Relaxed structures: amorphous Al50Y30Si20 oxide

A learned potential made each cell by melting and quenching, and DFT then relaxed it at 0 K.

A cell of the glass, with its volume free (Al20O62Si7Y12), relaxed in r2SCAN+rVV10:
101
Lattice="10.7878 0 0 0 10.7878 0 0 0 10.7878" pbc="T T T"
Si 10.068 1.873 0.002
Al 8.663 4.742 0.031
Y 2.803 2.709 0.182
O 1.951 4.824 0.218
O 2.922 0.466 0.417
O 5.16 6.584 0.547
Si 5.522 5.007 0.58
O 0.569 9.485 0.622
O 3.129 8.351 0.967
Al 6.299 0.662 1.052
Al 7.38 8.62 1.307
O 0.378 6.856 1.385
O 7.637 10.363 1.354
O 10.016 1.786 1.651
O 9.115 5.183 1.685
O 9.052 8.206 1.738
Al 1.388 5.407 1.788
Al 1.625 8.112 1.803
O 6.539 2.194 1.877
Y 9.742 10.411 1.947
O 3.864 2.41 2.108
O 5.155 10.582 2.08
O 5.479 4.568 2.164
Si 5.308 2.973 2.574
Al 9.47 6.73 2.615
Y 3.013 0.249 2.681
O 0.877 4.091 2.723
O 2.353 6.55 2.797
O 6.49 8.22 2.763
Y 9.721 3.49 3.09
O 1.446 9.256 3.114
Al 5.593 9.597 3.494
O 8.123 6.373 3.845
O 4.617 7.199 3.906
O 1.662 1.31 4.037
Al 6.374 6.878 4.104
O 10.448 7.26 4.065
O 9.943 10.234 4.105
O 5.397 2.863 4.221
Si 3.224 6.524 4.205
Al 0.325 8.885 4.409
O 4.105 10.056 4.364
O 8.634 2.12 4.726
O 3.356 4.923 4.662
O 6.699 10.242 4.729
O 10.081 4.707 4.98
Al 9.511 0.65 5.285
Al 4.83 4.196 5.269
O 6.068 5.377 5.266
Al 9.258 6.383 5.288
O 2.314 7.037 5.475
Si 1.588 1.455 5.631
Y 6.569 1.475 5.647
O 6.496 7.743 5.693
Y 1.322 4.973 5.883
O 8.859 8.248 5.932
O 0.007 1.521 6.118
Al 7.344 9.244 6.118
Al 3.992 10.347 6.071
O 2.201 2.896 6.175
O 0.547 9.129 6.173
O 2.468 0.348 6.395
O 8.391 0.02 6.487
Y 9.146 3.436 6.613
O 8.329 5.582 6.707
Al 6.678 6.273 6.698
O 10.58 6.795 6.827
O 4.873 3.511 6.9
Si 10.097 8.407 6.942
O 5.135 0.619 6.955
O 4.034 9.077 7.26
Al 3.24 3.209 7.56
O 10.767 4.257 7.649
Y 2.233 8.162 7.628
O 7.513 2.308 7.683
O 6.924 9.254 7.91
O 2.582 4.772 8.011
Al 10.265 5.765 8.292
O 6.15 6.496 8.313
O 9.823 8.914 8.423
Y 7.973 0.209 8.674
O 3.648 2.174 8.919
Y 4.186 10.668 8.944
Y 5.867 3.033 8.994
O 2.094 9.856 9.012
O 0.806 6.673 9.113
Al 6.462 8.016 9.074
Al 2.204 5.648 9.48
O 3.317 6.998 9.474
O 9.183 5.912 9.64
O 6.121 0.967 10.043
O 5.091 8.805 9.999
O 9.368 0.501 10.283
O 0.834 1.619 10.325
O 9.361 3.223 10.311
Y 9.965 7.874 10.389
O 7.624 8.159 10.408
Al 1.472 10.656 10.403
O 4.519 4.086 10.497
O 6.923 4.571 10.646
Si 4.122 7.692 10.695

A cell of the glass, with its volume free (Al20O62Si7Y12), relaxed in r2SCAN+rVV10:
101
Lattice="10.8322 0 0 0 10.8322 0 0 0 10.8322" pbc="T T T"
Al 6.848 3.376 0.243
O 1.759 10.56 0.265
O 8.977 8.406 0.403
Y 3.639 1.183 0.499
O 10.758 5.895 0.538
O 6.174 7.945 0.716
Si 5.972 9.57 0.799
Y 2.597 5.911 1.333
O 10.136 0.903 1.362
O 4.478 9.955 1.368
Al 0.917 0.161 1.732
O 4.755 5.67 1.695
O 7.042 10.309 1.762
O 6.615 3.717 1.943
O 2.02 1.443 2.123
Al 5.933 6.879 2.116
Al 10.244 5.851 2.242
O 2.6 7.895 2.31
O 4.493 2.246 2.384
Y 9.118 9.424 2.373
Al 4.886 4.073 2.538
O 9.367 4.435 2.686
Al 3.935 8.942 2.796
O 0.544 9.659 2.791
O 3.057 4.18 2.856
O 1.059 5.848 2.854
O 7.362 6.32 2.926
O 10.059 7.484 2.881
Y 6.549 1.314 3.096
Al 0.981 7.887 3.178
Y 9.892 2.327 3.254
Al 2.829 2.451 3.318
O 5.363 8.051 3.308
Al 7.64 4.544 3.374
O 8.753 0.373 3.7
O 7.883 2.814 3.949
O 3.501 10.072 3.996
O 5.677 4.514 4.075
O 1.15 2.814 4.235
Y 1.681 4.946 4.743
O 1.507 7.296 4.805
O 3.429 1.772 4.869
Y 7.135 7.415 4.944
O 6.179 1.106 5.123
O 8.078 5.037 5.129
Si 3.276 0.195 5.233
O 8.868 9.036 5.172
Al 9.154 0.019 5.421
O 9.989 1.727 5.489
Si 5.112 4.796 5.588
O 1.637 0.213 5.659
Al 0.895 1.884 5.748
O 3.561 4.366 5.695
O 10.708 5.288 5.888
O 5.35 6.393 5.9
Y 7.707 2.66 6.147
Si 9.164 5.337 6.323
O 6.207 9.077 6.335
Si 1.594 7.505 6.382
Al 6.118 0.041 6.515
O 2.567 8.797 6.542
O 4.194 10.818 6.548
O 5.872 3.731 6.555
O 8.62 6.849 6.67
O 7.997 0.433 6.769
Al 9.377 8.431 6.789
O 10.284 10.415 6.899
O 0.277 8.138 7.044
Al 1.175 9.925 6.996
Y 4.568 8.066 7.122
O 1.688 2.504 7.162
Y 4.091 2.464 7.24
O 2.376 6.37 7.206
O 8.903 4.197 7.483
O 5.853 1.187 7.952
O 8.515 9.035 8.209
O 4.158 4.546 8.346
Al 9.088 10.687 8.261
O 1.806 10.29 8.549
Al 2.594 5.378 8.62
O 5.562 6.897 8.758
Al 1.483 2.676 8.909
O 1.25 4.457 9.101
O 8.232 0.902 9.426
Si 4.977 5.513 9.408
O 9.206 6.502 9.382
Al 6.497 0.834 9.517
O 3.049 2.166 9.498
Y 9.84 4.432 9.57
Y 7.502 7.781 9.614
O 10.799 2.344 9.655
O 10.316 10.612 9.687
Si 0.954 9.891 9.843
O 3.486 6.038 10.064
O 0.798 8.296 10.089
O 6.097 10.008 10.056
O 6.166 4.754 10.177
Al 9.589 1.42 10.52
Al 10.221 7.378 10.538
O 5.878 1.895 10.766
O 8.567 3.037 10.825
